Relaxed structures from a DFT study of these cases:
- an O vacancy with added 2 F near the interface of amorphous Al2O3 on amorphous InGaZnO4
- an O vacancy near the interface of amorphous Al2O3 on amorphous InGaZnO4

They can include metastable forms and reference structures, such as a clean host or a free molecule. Learned potentials proposed many of the starting structures, and made any amorphous part.

A periodic cell (Al52F2Ga20In20O157Zn20), relaxed in r2SCAN:
271
Lattice="11 0 0 0 11 0 0 0 25.6374" pbc="T T T"
O 7.539 9.503 0.195
O 0.332 10.007 0.233
Ga 8.295 3.747 0.276
In 2.58 3.975 0.45
Zn 6.925 0.239 0.712
Zn 3.552 0.577 0.705
O 5.716 7.281 0.827
In 9.404 9.136 0.993
O 5.94 3.301 1.137
O 9.09 5.274 1.062
Ga 5.734 5.366 1.059
In 3.586 7.533 1.123
In 0.018 6.207 1.175
O 1.443 7.797 1.161
O 3.878 5.4 1.282
O 3.126 2.27 1.624
O 9.033 2.646 1.594
Zn 10.926 3.008 1.572
O 3.36 9.858 1.604
O 0.416 1.08 1.722
Zn 1.475 9.725 1.847
O 0.935 4.514 2.194
O 5.824 0.358 2.364
O 8.789 10.645 2.423
O 9.636 7.577 2.505
Ga 5.819 2.196 2.555
O 6.43 5.573 2.863
Zn 8.478 5.83 2.891
Ga 10.36 0.374 3.035
O 4.266 7.723 3.139
Ga 2.842 2.08 3.416
Zn 8.858 2.921 3.496
O 0.377 9.789 3.481
In 4.263 9.915 3.509
O 1.025 6.761 3.709
O 7.157 2.151 3.833
O 4.597 2.741 3.866
Zn 4.974 4.753 3.963
Ga 1.321 4.912 3.978
Ga 10.705 8.036 3.957
O 2.891 0.409 4.129
In 7.375 10.967 4.113
O 9.347 4.599 4.241
Zn 2.834 7.168 4.31
In 6.039 7.356 4.277
O 1.647 3.045 4.377
O 6.032 9.424 4.438
O 10.095 1.505 4.467
O 3.191 5.236 4.571
O 7.922 6.947 5.016
Zn 1.576 10.251 5.017
O 2.932 8.894 5.144
Ga 5.715 2.462 5.483
O 6.149 4.279 5.526
O 8.751 10.092 5.463
Zn 0.118 2.976 5.653
O 10.642 8.166 5.764
O 6.573 0.923 5.929
O 0.834 4.934 5.897
In 8.258 5.035 5.943
O 5.056 6.865 6.118
In 2.783 4.068 6.371
In 9.756 0.572 6.466
O 4.138 2.354 6.573
In 8.654 8.275 6.596
Zn 0.266 6.564 6.72
O 0.81 10.779 6.724
In 3.864 8.317 6.935
O 9.718 2.646 7.02
Zn 2.729 0.955 7.091
O 1.487 2.545 7.17
O 4.135 10.421 7.307
Zn 5.633 5.414 7.354
O 9.391 6.329 7.383
O 1.728 7.697 7.6
In 6.334 10.848 7.659
O 7.421 4.446 7.776
O 7.025 8.842 7.805
Ga 0.796 9.31 7.873
O 3.983 4.529 8.031
O 8.42 0.431 8.127
In 8.071 2.57 8.499
Ga 4.393 2.728 8.542
O 6.059 1.893 8.638
O 10.1 9.056 8.605
In 0.231 3.054 8.788
Zn 8.526 5.524 9.01
O 4.172 8.339 9.045
O 3.304 1.187 9.111
O 5.911 6.122 9.25
Ga 3.853 10.237 9.213
O 1.932 9.777 9.331
O 10.921 1.129 9.545
O 9.425 3.819 9.637
Zn 2.233 7.608 9.57
In 6.285 8.156 9.649
O 5.668 10.405 9.818
O 1.686 3.884 10.003
In 9.333 10.926 9.974
Zn 1.62 0.526 10.106
Ga 9.974 7.896 10.11
O 8.303 7.067 10.216
Ga 4.672 5.284 10.304
O 4.529 3.416 10.372
O 0.473 6.915 10.364
Zn 6.09 1.285 10.548
O 8.045 1.511 10.572
O 3.184 6.404 10.747
Ga 2.874 2.988 11.184
O 9.744 9.362 11.278
In 1.199 5.31 11.584
O 2.176 1.378 11.701
In 9.189 2.838 11.704
O 3.376 9.348 11.816
Zn 7.518 6.257 11.946
O 5.888 8.473 11.945
O 5.427 5.914 11.992
Ga 4.214 7.496 11.956
O 5.204 1.214 12.232
O 10.955 3.657 12.246
O 8.114 4.517 12.391
Zn 5.006 10.315 12.354
O 2.834 4.219 12.525
O 10.107 1.053 12.752
Ga 0.93 1.241 13.035
Ga 9.788 8.92 13.071
O 8.295 7.728 13.199
Ga 2.286 9.106 13.312
Zn 4.353 4.885 13.408
O 0.541 8.257 13.394
O 3.263 7.338 13.498
O 0.6 5.583 13.633
Ga 5.916 2.022 13.683
O 7.769 2.163 13.759
Ga 6.683 8.415 13.752
O 1.508 10.724 13.915
O 5.864 3.829 14.022
Al 0.058 3.967 14.035
Al 7.75 4.036 14.049
O 6.243 10.166 14.057
O 0.986 2.49 14.337
Al 0.655 6.963 14.622
O 9.478 9.918 14.563
In 9.304 1.06 14.771
O 9.44 3.774 14.834
O 7.474 5.548 15.046
O 3.104 9.211 15.103
O 5.748 7.58 15.221
O 4.125 5.675 15.339
Al 3.646 7.487 15.315
O 5.317 1.426 15.372
O 10.205 7.211 15.574
O 1.972 6.76 15.734
Al 1.926 10.404 15.657
Al 6.187 10.905 15.66
O 3.068 3.378 15.838
Al 5.828 5.655 15.82
Al 8.656 6.46 16.046
Al 9.822 8.947 16.006
Al 1.404 2.497 16.083
O 0.661 4.245 16.098
Al 2.444 5.03 16.074
O 7.831 0.285 16.215
O 2.229 0.965 16.313
Al 4.595 2.734 16.408
O 8.199 8.216 16.372
O 0.441 9.63 16.395
O 10.534 1.852 16.483
Al 9.837 3.561 16.667
O 5.748 4.071 16.784
O 5.54 9.727 16.797
Al 6.518 8.188 16.933
O 8.086 2.783 17.236
O 8.952 5.126 17.199
O 3.963 7.644 17.28
O 6.657 6.354 17.377
Al 7.298 4.301 17.614
O 2.711 10.12 17.7
Al 7.909 1.125 17.771
O 2.51 5.199 17.846
Al 4.188 9.29 17.839
O 4.283 1.885 17.912
Al 2.617 1.014 18.142
O 1.537 2.552 18.064
Al 0.965 9.539 18.11
Al 2.747 6.855 18.331
O 10.319 3.496 18.53
Al 10.888 1.767 18.649
O 1.374 7.902 18.606
O 6.497 0.508 18.653
Al 1.186 4.272 18.665
O 6.751 8.465 18.722
O 10.21 9.063 18.657
O 0.869 0.177 18.848
O 9.325 0.794 18.773
O 0.155 5.696 19.054
Al 7.223 6.761 19.155
O 7.48 4.683 19.339
Al 9.471 5.011 19.272
O 8.957 6.787 19.339
Al 5.098 1.469 19.447
Al 10.699 7.41 19.36
O 4.551 9.317 19.624
Al 9.491 10.296 19.697
Al 6.391 9.932 19.802
O 3.324 0.85 19.885
O 3.526 6.702 19.914
O 2.008 4.168 20.315
O 5.929 2.762 20.442
O 5.997 6.357 20.387
O 0.465 1.907 20.457
O 7.999 10.149 20.533
Al 0.987 0.18 20.736
Al 4.874 7.743 20.727
Al 6.144 4.571 20.752
O 5.549 0.31 20.864
O 2.077 9.718 20.878
Al 2.991 5.457 21.035
Al 3.764 10.444 20.952
O 9.706 4.724 21.057
O 0.048 7.461 21.107
O 10.447 10.378 21.131
Al 1.381 2.964 21.466
O 6.195 8.787 21.456
O 4.428 4.637 21.721
Al 6.574 1.566 21.773
Al 1.665 8.146 21.81
Al 0.106 5.729 21.877
O 3.664 8.17 22.025
O 8.272 2.147 22.141
O 1.873 6.281 22.098
Al 7.614 9.573 22.162
Al 8.764 3.885 22.267
O 7.114 4.582 22.288
O 1.028 0.473 22.545
O 2.775 2.417 22.465
O 0.58 3.989 22.599
F 7.99 6.86 22.662
O 3.87 10.898 22.772
Al 4.195 3.338 22.902
Al 10.63 10.254 22.917
O 7.008 0.077 23.006
O 5.589 2.254 23.116
O 9.082 9.097 23.083
Al 2.495 0.858 23.309
O 0.811 8.878 23.299
O 10.207 5.896 23.422
Al 6.822 5.788 23.567
Al 9.419 7.438 23.745
Al 4.236 8.069 23.66
Al 8.693 1.663 23.842
O 5.545 6.901 23.831
Al 5.366 10.966 23.762
O 9.274 3.509 24.035
O 10.016 0.543 24.192
Al 0.027 4.211 24.246
O 5.339 9.304 24.358
O 4.145 3.556 24.65
O 2.89 8.044 24.767
F 7.911 7.164 24.9
O 2.163 0.688 24.983
Al 5.73 2.657 25.026
O 6.797 4.734 25.05
Al 1.102 8.451 25.042
O 7.505 1.982 25.133
O 1.104 5.232 25.236
Al 6.459 8.222 25.227
O 5.195 0.887 25.284
O 0.484 2.732 25.289
O 10.351 7.748 25.261
Al 0.444 0.873 25.491

A periodic cell (Al52F2Ga20In20O157Zn20), relaxed in r2SCAN:
271
Lattice="11 0 0 0 11 0 0 0 25.6374" pbc="T T T"
O 5.332 7.038 0.13
O 0.255 9.951 0.215
Ga 8.271 3.738 0.275
In 2.511 3.922 0.478
Zn 7 0.348 0.688
Zn 3.564 0.55 0.679
Ga 5.586 5.293 1.008
O 8.941 5.295 1.032
In 9.272 9.029 1.041
O 5.845 3.269 1.136
In 3.454 7.467 1.108
In 10.908 6.143 1.15
O 1.353 7.753 1.175
O 3.747 5.336 1.396
F 7.343 7.825 1.407
O 3.081 2.214 1.633
O 9.035 2.631 1.588
O 3.312 9.827 1.578
O 0.382 0.983 1.737
Zn 10.931 2.909 1.658
Zn 1.429 9.742 1.839
O 0.874 4.49 2.187
O 5.807 0.315 2.307
O 8.746 10.583 2.446
Ga 5.764 2.147 2.54
O 9.726 7.499 2.527
O 6.33 5.606 2.765
Zn 8.392 5.87 2.861
O 4.324 7.723 3.029
Ga 10.317 0.301 3.066
Ga 2.821 2.048 3.429
Zn 8.822 2.909 3.491
O 0.381 9.757 3.499
In 4.249 9.906 3.464
O 1.129 6.746 3.735
O 7.127 2.112 3.791
O 4.574 2.703 3.869
Zn 4.976 4.721 3.916
Ga 1.34 4.899 3.965
Ga 10.784 7.979 3.958
O 2.883 0.38 4.135
In 7.352 10.951 4.123
O 9.296 4.603 4.193
In 6.048 7.37 4.238
O 1.605 3.025 4.348
Zn 2.949 7.12 4.304
O 10.065 1.484 4.454
O 5.991 9.433 4.46
O 3.208 5.184 4.567
O 7.913 6.938 4.975
Zn 1.594 10.205 5.03
O 2.974 8.864 5.101
Ga 5.706 2.459 5.478
O 6.158 4.271 5.478
O 8.743 10.081 5.461
Zn 0.119 2.972 5.659
O 10.649 8.146 5.757
O 6.595 0.941 5.939
O 0.835 4.926 5.891
In 8.257 5.028 5.919
O 5.042 6.862 6.074
In 2.784 4.072 6.386
In 9.758 0.563 6.454
O 4.141 2.356 6.58
In 8.656 8.261 6.571
Zn 0.28 6.56 6.724
O 0.817 10.771 6.72
In 3.888 8.335 6.92
O 9.723 2.637 7.009
Zn 2.728 0.963 7.106
O 1.488 2.546 7.173
Zn 5.635 5.429 7.336
O 4.131 10.438 7.299
O 9.385 6.324 7.361
O 1.743 7.714 7.594
O 7.411 4.447 7.749
In 6.347 10.848 7.655
O 7.027 8.834 7.788
Ga 0.81 9.321 7.892
O 4 4.539 8.02
O 8.432 0.429 8.119
In 8.075 2.569 8.476
Ga 4.412 2.741 8.546
O 6.072 1.895 8.644
O 10.112 9.063 8.616
In 0.243 3.055 8.81
Zn 8.51 5.53 8.993
O 4.187 8.356 9.029
O 3.316 1.2 9.13
O 5.928 6.135 9.24
Ga 3.866 10.255 9.207
O 1.948 9.793 9.346
O 10.945 1.13 9.565
O 9.412 3.814 9.613
Zn 2.265 7.63 9.561
In 6.298 8.168 9.653
O 5.686 10.412 9.797
O 1.726 3.902 9.979
In 9.355 10.913 9.952
Ga 9.99 7.901 10.122
Zn 1.638 0.527 10.163
O 8.322 7.07 10.212
Ga 4.707 5.303 10.326
O 4.558 3.436 10.367
O 0.502 6.936 10.354
Zn 6.108 1.277 10.556
O 8.064 1.483 10.575
O 3.216 6.436 10.748
Ga 2.901 3.005 11.176
O 9.774 9.372 11.29
In 1.262 5.354 11.565
O 2.191 1.415 11.738
In 9.181 2.83 11.691
O 3.384 9.376 11.848
O 5.901 8.502 11.94
O 5.455 5.939 11.998
Zn 7.536 6.266 11.955
Ga 4.234 7.525 11.976
O 10.96 3.701 12.132
O 5.235 1.237 12.246
O 8.148 4.527 12.394
Zn 5.007 10.342 12.398
O 2.872 4.256 12.499
O 10.159 1.139 12.816
Ga 0.986 1.296 13.12
Ga 9.81 8.912 13.082
O 8.305 7.737 13.19
Ga 2.296 9.13 13.348
Zn 4.358 4.923 13.441
O 0.567 8.261 13.411
O 3.289 7.34 13.514
O 0.625 5.583 13.636
Ga 5.933 2.056 13.705
O 7.793 2.196 13.796
Ga 6.699 8.432 13.759
Al 0.012 3.982 13.878
O 5.884 3.862 14.007
O 1.532 10.761 13.965
Al 7.774 4.065 14.058
O 6.259 10.189 14.053
O 1.045 2.644 14.351
Al 0.677 6.957 14.641
O 9.497 9.915 14.565
In 9.307 1.048 14.799
O 9.501 3.865 14.829
O 7.48 5.569 15.044
O 3.119 9.222 15.112
O 5.757 7.604 15.216
Al 3.667 7.504 15.343
O 5.322 1.45 15.389
O 4.152 5.696 15.375
O 10.219 7.208 15.58
O 1.996 6.76 15.745
Al 1.963 10.421 15.718
Al 6.19 10.922 15.662
Al 5.85 5.667 15.847
O 3.083 3.415 15.906
Al 9.84 8.948 16.019
Al 1.409 2.538 16.126
Al 8.665 6.464 16.055
O 7.836 0.268 16.22
Al 2.511 5.075 16.177
O 2.244 1.008 16.328
O 10.551 1.874 16.41
O 0.723 4.274 16.441
O 8.21 8.222 16.358
O 0.458 9.63 16.404
Al 4.592 2.728 16.465
Al 9.852 3.563 16.676
O 5.755 4.071 16.797
O 5.536 9.746 16.778
Al 6.524 8.218 16.927
O 8.092 2.763 17.182
O 8.929 5.116 17.199
O 3.995 7.671 17.326
O 6.657 6.383 17.375
Al 7.306 4.261 17.621
O 2.711 10.132 17.667
Al 7.901 1.122 17.773
Al 4.212 9.332 17.868
O 4.272 1.881 17.971
O 2.619 5.255 17.951
O 1.531 2.53 18.141
Al 0.984 9.53 18.123
Al 2.609 1.018 18.189
O 10.269 3.458 18.536
Al 1.121 4.321 18.488
Al 2.847 6.906 18.465
O 1.412 7.902 18.628
O 10.211 9.051 18.63
O 6.489 0.528 18.654
O 9.331 0.781 18.749
Al 10.888 1.775 18.727
O 6.784 8.511 18.699
O 0.869 0.174 18.851
O 0.082 5.721 18.89
Al 7.202 6.813 19.134
Al 9.438 5 19.236
O 7.498 4.639 19.332
Al 10.688 7.397 19.302
O 8.928 6.793 19.369
Al 5.093 1.442 19.505
O 4.574 9.438 19.598
Al 9.466 10.278 19.669
Al 6.355 9.931 19.797
O 3.292 0.821 19.961
O 3.526 6.769 20.11
O 1.81 4.258 20.325
O 6.013 6.324 20.347
O 5.964 2.771 20.445
O 0.425 1.86 20.522
O 7.977 10.159 20.52
Al 1.007 0.152 20.724
Al 6.195 4.566 20.74
O 2.014 9.665 20.815
O 5.594 0.333 20.916
O 9.767 4.661 20.974
Al 2.94 5.411 21.046
O 0.094 7.418 21.043
Al 3.745 10.322 20.991
O 10.428 10.396 21.099
Al 4.968 7.498 21.215
Al 1.304 2.993 21.452
O 6.224 8.761 21.52
O 4.369 4.519 21.615
Al 1.701 8.105 21.741
Al 6.576 1.644 21.795
Al 0.106 5.681 21.788
O 3.601 8.427 22.098
O 8.238 2.341 22.205
O 1.87 6.264 22.167
Al 7.59 9.647 22.159
O 7.189 4.865 22.295
Al 8.83 4.139 22.375
O 2.671 2.417 22.485
O 1.069 0.319 22.567
O 0.495 3.975 22.647
O 3.91 10.941 22.803
Al 4.119 3.324 22.881
Al 10.576 10.313 22.868
O 7.037 0.158 23.037
O 5.131 6.693 23
O 9.056 9.111 22.983
O 5.6 2.396 23.115
O 9.891 5.993 23.102
Al 2.501 0.835 23.323
O 0.562 8.687 23.294
Al 9.932 7.669 23.503
Al 6.495 5.803 23.628
Al 4.179 8.021 23.738
Al 8.636 1.687 23.82
Al 5.393 10.87 23.789
O 10 0.588 24.142
O 9.293 3.56 24.147
Al 0.065 3.984 24.32
F 7.467 7.196 24.266
O 5.394 9.185 24.371
O 4.034 3.55 24.643
O 2.772 8.071 24.759
O 2.14 0.596 24.988
Al 5.686 2.699 24.987
O 6.596 4.668 25.006
O 7.484 2.036 25.146
Al 1.028 8.432 25.103
O 5.19 0.888 25.239
O 0.984 5.185 25.209
O 10.262 7.675 25.257
O 0.551 2.626 25.357
Al 0.424 0.783 25.501
Al 6.566 8.315 25.481
O 7.658 9.732 25.558

A periodic cell (Al52F2Ga20In20O157Zn20), relaxed in r2SCAN:
271
Lattice="11 0 0 0 11 0 0 0 25.6374" pbc="T T T"
Ga 8.407 3.716 0.139
O 7.703 9.562 0.065
O 0.31 9.995 0.156
In 2.608 3.996 0.399
Zn 3.56 0.615 0.681
Zn 7.104 0.303 0.837
Ga 5.77 5.246 0.936
O 8.972 5.33 0.989
In 9.46 9.14 1.011
O 3.929 5.519 1.126
O 5.815 3.26 1.159
In 10.942 6.18 1.166
In 3.455 7.587 1.198
O 1.351 7.818 1.175
F 5.556 8.702 1.387
Zn 10.986 2.979 1.545
O 3.051 2.3 1.623
O 9.075 2.695 1.572
O 3.239 9.913 1.626
O 0.366 1.018 1.673
Zn 1.375 9.871 1.834
O 0.892 4.538 2.199
O 5.807 0.358 2.393
O 8.686 10.699 2.36
O 9.578 7.591 2.509
Ga 5.761 2.187 2.581
O 6.351 5.696 2.731
Zn 8.394 5.844 2.823
Ga 10.259 0.42 3.01
O 4.165 7.678 3.173
Ga 2.793 2.109 3.421
Zn 8.821 2.975 3.457
O 0.269 9.824 3.47
In 4.199 9.925 3.487
O 0.974 6.781 3.729
O 7.129 2.189 3.825
O 4.545 2.774 3.872
Zn 4.936 4.799 3.893
Ga 1.261 4.929 3.984
Ga 10.651 8.049 3.958
O 2.837 0.436 4.128
In 7.286 10.995 4.139
O 9.278 4.667 4.194
In 5.964 7.396 4.306
O 10.035 1.542 4.44
O 1.576 3.059 4.368
Zn 2.761 7.172 4.399
O 5.928 9.457 4.496
O 3.147 5.234 4.552
O 7.843 6.993 5.023
Zn 1.507 10.285 4.999
O 2.867 8.932 5.146
O 8.695 10.113 5.428
Ga 5.68 2.527 5.484
O 6.11 4.349 5.46
Zn 0.101 2.99 5.679
O 10.586 8.194 5.763
O 6.543 0.988 5.943
O 0.801 4.964 5.91
In 8.217 5.076 5.917
O 4.965 6.894 6.126
In 9.707 0.596 6.43
In 2.759 4.11 6.383
O 4.117 2.399 6.582
In 8.605 8.304 6.595
Zn 0.226 6.601 6.728
O 0.754 10.809 6.716
In 3.819 8.382 6.941
O 9.694 2.659 7.006
Zn 2.704 0.998 7.107
O 1.467 2.578 7.182
O 4.094 10.477 7.315
Zn 5.597 5.464 7.355
O 9.343 6.355 7.369
O 1.689 7.744 7.603
O 7.374 4.46 7.737
In 6.298 10.889 7.665
O 6.985 8.877 7.807
Ga 0.766 9.358 7.887
O 3.965 4.566 8.033
O 8.396 0.449 8.105
In 8.05 2.588 8.478
O 6.043 1.921 8.648
Ga 4.379 2.768 8.552
O 10.071 9.082 8.619
In 0.218 3.078 8.819
Zn 8.471 5.545 8.993
O 4.145 8.388 9.044
O 3.28 1.232 9.137
O 5.904 6.158 9.246
Ga 3.827 10.288 9.228
O 1.905 9.824 9.343
O 10.9 1.159 9.579
O 9.384 3.834 9.611
Zn 2.23 7.654 9.575
In 6.262 8.194 9.666
O 5.646 10.443 9.813
In 9.321 10.915 9.938
O 1.712 3.906 9.985
Ga 9.965 7.909 10.125
Zn 1.593 0.554 10.165
O 8.297 7.082 10.213
Ga 4.682 5.312 10.326
O 4.541 3.446 10.372
O 0.477 6.944 10.357
Zn 6.079 1.308 10.564
O 8.04 1.49 10.57
O 3.193 6.446 10.746
Ga 2.885 3.004 11.185
O 9.761 9.384 11.288
In 1.248 5.358 11.567
O 2.178 1.41 11.745
In 9.173 2.818 11.693
O 3.37 9.373 11.849
O 5.888 8.504 11.931
O 5.443 5.939 11.995
Zn 7.528 6.258 11.954
Ga 4.222 7.526 11.973
O 10.954 3.688 12.126
O 5.211 1.246 12.256
O 8.141 4.518 12.394
Zn 4.996 10.345 12.393
O 2.862 4.259 12.502
O 10.152 1.135 12.827
Ga 0.979 1.279 13.131
Ga 9.806 8.912 13.078
O 8.3 7.736 13.178
Ga 2.288 9.117 13.35
Zn 4.355 4.922 13.44
O 0.56 8.244 13.403
O 3.286 7.325 13.512
O 0.612 5.567 13.634
Ga 5.923 2.055 13.712
O 7.783 2.184 13.792
Ga 6.695 8.424 13.754
Al 0.007 3.962 13.874
O 5.881 3.861 14.018
O 6.253 10.182 14.043
O 1.518 10.741 13.972
Al 7.777 4.052 14.059
O 1.046 2.632 14.357
Al 0.674 6.942 14.636
O 9.503 9.908 14.567
In 9.301 1.047 14.81
O 9.502 3.83 14.829
O 7.488 5.556 15.04
O 3.118 9.204 15.108
O 5.763 7.589 15.209
Al 3.672 7.486 15.339
O 5.324 1.438 15.392
O 4.159 5.677 15.377
O 10.22 7.186 15.578
O 1.997 6.74 15.732
Al 1.956 10.393 15.725
Al 6.191 10.909 15.654
Al 5.859 5.632 15.847
O 3.086 3.395 15.907
Al 9.843 8.925 16.01
Al 1.414 2.516 16.133
Al 8.668 6.441 16.063
O 7.836 0.248 16.218
Al 2.509 5.056 16.169
O 2.247 0.981 16.324
O 10.559 1.856 16.427
O 8.216 8.204 16.355
O 0.459 9.593 16.416
Al 4.596 2.711 16.475
O 0.721 4.255 16.455
Al 9.864 3.551 16.691
O 5.77 4.046 16.811
O 5.545 9.729 16.769
Al 6.529 8.198 16.917
O 8.104 2.728 17.178
O 8.941 5.09 17.194
O 4.009 7.655 17.307
O 6.675 6.359 17.374
Al 7.331 4.227 17.634
O 2.709 10.095 17.661
Al 7.905 1.091 17.777
O 2.624 5.238 17.934
Al 4.221 9.315 17.854
O 4.272 1.843 17.968
O 1.537 2.5 18.128
Al 0.993 9.484 18.138
Al 2.608 0.98 18.183
Al 1.157 4.285 18.51
Al 2.882 6.877 18.458
O 10.265 3.429 18.567
O 1.426 7.846 18.639
O 6.497 0.495 18.667
O 9.338 0.745 18.747
Al 10.893 1.745 18.713
O 6.807 8.49 18.688
O 10.232 9.005 18.654
O 0.874 0.145 18.84
O 0.112 5.649 19.021
Al 7.232 6.801 19.119
Al 9.446 4.941 19.333
Al 10.703 7.35 19.333
O 7.539 4.556 19.352
O 8.949 6.742 19.371
Al 5.081 1.383 19.499
O 4.593 9.419 19.577
Al 9.49 10.247 19.671
Al 6.373 9.888 19.806
O 3.313 0.761 19.956
O 3.636 6.701 20.056
O 1.931 4.178 20.274
O 6.09 6.282 20.346
O 5.956 2.728 20.429
O 0.452 1.848 20.504
O 8.002 10.125 20.522
Al 1.009 0.139 20.717
Al 6.212 4.533 20.76
O 1.987 9.631 20.784
O 5.628 0.278 20.939
Al 3.014 5.365 21.003
Al 3.723 10.23 20.988
O 9.714 4.666 21.115
O 0.062 7.39 21.078
O 10.443 10.375 21.102
Al 5.022 7.435 21.193
Al 1.396 2.947 21.423
O 6.264 8.715 21.482
O 4.427 4.475 21.616
Al 6.575 1.604 21.717
Al 1.66 8.092 21.742
Al 0.192 5.649 21.804
O 3.635 8.432 22.004
O 1.958 6.276 22.073
Al 7.652 9.54 22.142
O 8.225 2.18 22.212
O 7.123 4.734 22.336
O 2.766 2.356 22.428
Al 8.719 3.933 22.381
O 1.084 0.323 22.552
O 0.675 3.974 22.602
O 3.899 10.88 22.8
Al 4.198 3.253 22.859
Al 10.651 10.217 22.863
O 5.17 6.696 22.981
O 9.134 9.057 22.975
O 7.139 0.039 23.103
O 5.603 2.174 23.119
Al 2.52 0.823 23.301
O 10.373 5.941 23.345
O 0.709 8.717 23.295
Al 9.718 7.502 23.617
Al 4.188 8.049 23.626
F 7.971 6.923 23.663
Al 8.455 1.272 23.757
Al 6.542 5.822 23.75
Al 5.394 10.946 23.76
O 9.996 0.489 24.118
O 9.311 3.684 24.086
Al 0.062 4.238 24.212
O 5.393 9.205 24.279
O 4.123 3.502 24.608
O 2.899 8.053 24.807
O 6.703 4.404 24.936
O 2.154 0.683 24.974
Al 5.774 2.652 25.012
Al 1.082 8.425 25.06
O 7.556 1.881 25.168
O 5.228 0.842 25.297
O 0.496 2.73 25.261
O 1.107 5.248 25.257
O 10.284 7.712 25.287
Al 0.417 0.88 25.408
O 6.16 6.757 25.418
Al 6.37 8.481 25.545
